Relaxed surfaces of Mg6Cu16Si7 (Fm-3m)

Miller indices refer to the conventional cell with roughly a = 11.5 Å. A slab's termination, or an adsorbate's site, needn't be the most stable one. Unless it was free, the lattice is the bulk crystal's, which may come from another functional.

A (110) slab with OH added as an adsorbate (Cu48HMg18OSi21), relaxed in r2SCAN with the first 45 atoms held:
89
Lattice="8.1912 0 0 0 11.5841 0 0 0 25.2666" pbc="T T F"
Cu 0 1.946 6.017
Cu 0 9.638 6.017
Mg 2.268 5.792 6.354
Mg 5.923 5.792 6.354
Cu 4.096 1.445 6.632
Si 2.029 2.89 6.551
Si 6.162 2.89 6.551
Si 2.029 8.694 6.551
Si 6.162 8.694 6.551
Cu 4.096 10.139 6.632
Mg 1.755 0 6.711
Mg 6.436 0 6.711
Cu 0 4.308 6.786
Cu 0 7.276 6.786
Cu 4.096 3.865 7.222
Cu 4.096 7.719 7.222
Si 4.096 0 8.569
Si 0 5.792 8.631
Si 4.096 5.792 8.629
Cu 2.733 1.948 8.674
Cu 5.458 1.948 8.674
Mg 0 2.32 8.672
Cu 1.964 4.369 8.697
Cu 6.227 4.369 8.697
Cu 1.964 7.215 8.697
Cu 6.227 7.215 8.697
Mg 0 9.264 8.672
Cu 2.733 9.636 8.674
Cu 5.458 9.636 8.674
Cu 4.096 3.844 10.006
Cu 4.096 7.74 10.006
Mg 1.667 0 10.332
Mg 6.524 0 10.332
Cu 0 4.402 10.632
Cu 0 7.182 10.632
Si 2.048 2.896 10.713
Si 6.143 2.896 10.713
Si 2.048 8.688 10.713
Si 6.143 8.688 10.713
Cu 4.096 1.39 10.795
Cu 4.096 10.194 10.795
Mg 2.429 5.792 11.094
Mg 5.763 5.792 11.094
Cu 0 1.948 11.421
Cu 0 9.636 11.421
Si 0 5.8 12.7
Si 4.095 11.571 12.722
Cu 2.118 1.353 12.798
Cu 6.072 1.353 12.798
Mg 4.095 3.369 12.763
Cu 1.355 3.828 12.752
Cu 6.834 3.828 12.752
Cu 1.346 7.783 12.769
Cu 6.844 7.783 12.769
Mg 4.095 8.224 12.774
Cu 2.105 10.23 12.823
Cu 6.084 10.23 12.822
Si 8.19 11.579 12.811
Cu 8.19 1.999 14.052
Cu 8.19 9.638 14.164
Mg 2.482 5.798 14.304
Mg 5.706 5.799 14.304
Cu 4.095 1.318 14.685
Cu 4.094 10.252 14.714
Si 6.164 2.865 14.85
Cu 8.189 4.476 14.792
Cu 8.19 7.095 14.789
Si 2.024 2.865 14.851
Si 2.009 8.717 14.895
Si 6.179 8.717 14.895
Mg 1.578 0.023 15.505
Mg 6.607 0.024 15.501
Cu 4.094 3.82 15.507
Cu 4.094 7.801 15.569
Cu 1.997 4.507 16.682
Cu 6.19 4.507 16.681
Si 4.094 5.783 16.746
Cu 2.013 7.025 16.692
Cu 6.174 7.025 16.691
O 8.186 0.546 16.79
Mg 8.188 2.599 16.831
Cu 2.875 2.039 16.862
Cu 5.312 2.04 16.862
Si 8.189 5.774 16.888
Mg 8.189 8.768 16.939
Cu 2.806 9.602 16.889
Cu 5.382 9.602 16.889
Si 4.094 0.004 16.98
H 8.183 0.079 17.637

A (110) slab with OH added as an adsorbate (Cu48HMg18OSi21), relaxed in r2SCAN with the first 44 atoms held:
89
Lattice="8.1912 0 0 0 11.5841 0 0 0 25.2666" pbc="T T F"
Si 4.096 0 5.804
Cu 2.794 1.957 5.918
Cu 5.397 1.957 5.918
Mg 0 2.635 5.865
Si 0 5.792 5.875
Mg 0 8.949 5.865
Cu 2.794 9.627 5.918
Cu 5.397 9.627 5.918
Si 4.096 5.792 6
Cu 1.999 4.528 6.07
Cu 6.192 4.528 6.07
Cu 1.999 7.056 6.07
Cu 6.192 7.056 6.07
Cu 4.096 3.788 7.186
Cu 4.096 7.796 7.186
Mg 1.676 0 7.472
Mg 6.515 0 7.472
Si 2.019 2.895 7.907
Si 6.172 2.895 7.907
Cu 0 4.463 7.945
Cu 0 7.121 7.945
Si 2.019 8.689 7.907
Si 6.172 8.689 7.907
Cu 4.096 1.364 8.078
Cu 4.096 10.22 8.078
Mg 2.488 5.792 8.445
Mg 5.703 5.792 8.445
Cu 0 1.929 8.626
Cu 0 9.656 8.626
Si 0 0 10.006
Si 4.096 0 10.006
Cu 2.129 1.39 10.006
Cu 6.062 1.39 10.006
Mg 4.096 3.435 10.006
Cu 1.34 3.844 10.006
Cu 6.851 3.844 10.006
Si 0 5.792 10.006
Cu 1.34 7.74 10.006
Cu 6.851 7.74 10.006
Mg 4.096 8.149 10.006
Cu 2.129 10.194 10.006
Cu 6.062 10.194 10.006
Cu 0 1.948 11.346
Cu 0 9.636 11.346
Mg 2.425 5.792 11.717
Mg 5.766 5.792 11.717
Cu 4.095 1.392 11.971
Si 2.05 2.902 12.039
Si 6.141 2.902 12.039
Si 2.051 8.68 12.041
Si 6.14 8.68 12.041
Cu 4.095 10.193 11.973
Cu 0 4.416 12.143
Cu 0 7.169 12.143
Mg 1.672 0.002 12.431
Mg 6.518 0.002 12.431
Cu 4.095 3.831 12.778
Cu 4.095 7.751 12.785
Cu 2.71 1.935 14.078
Cu 5.481 1.935 14.078
Mg 0 2.37 14.104
Cu 1.969 4.394 14.123
Cu 6.221 4.394 14.123
Si 0 5.795 14.134
Si 4.095 5.789 14.145
Cu 1.978 7.187 14.138
Cu 6.213 7.187 14.139
Mg -0.001 9.21 14.1
Cu 2.71 9.651 14.077
Cu 5.48 9.651 14.076
Si 4.095 0.002 14.17
Cu 4.095 3.755 15.422
Cu 4.095 7.831 15.441
Mg 1.736 0.009 16.028
Mg 6.454 0.009 16.028
Cu 0 4.38 16.037
Cu 0 7.213 16.039
Cu 4.095 1.396 16.127
Cu 4.095 10.193 16.129
Si 2.026 2.885 16.209
Si 6.165 2.885 16.209
Si 2.016 8.723 16.199
Si 6.174 8.723 16.199
Mg 2.429 5.77 16.632
Mg 5.762 5.769 16.632
Cu -0.001 9.633 16.747
Cu 0 1.975 16.752
O 4.095 5.97 17.682
H 4.095 6.612 18.397
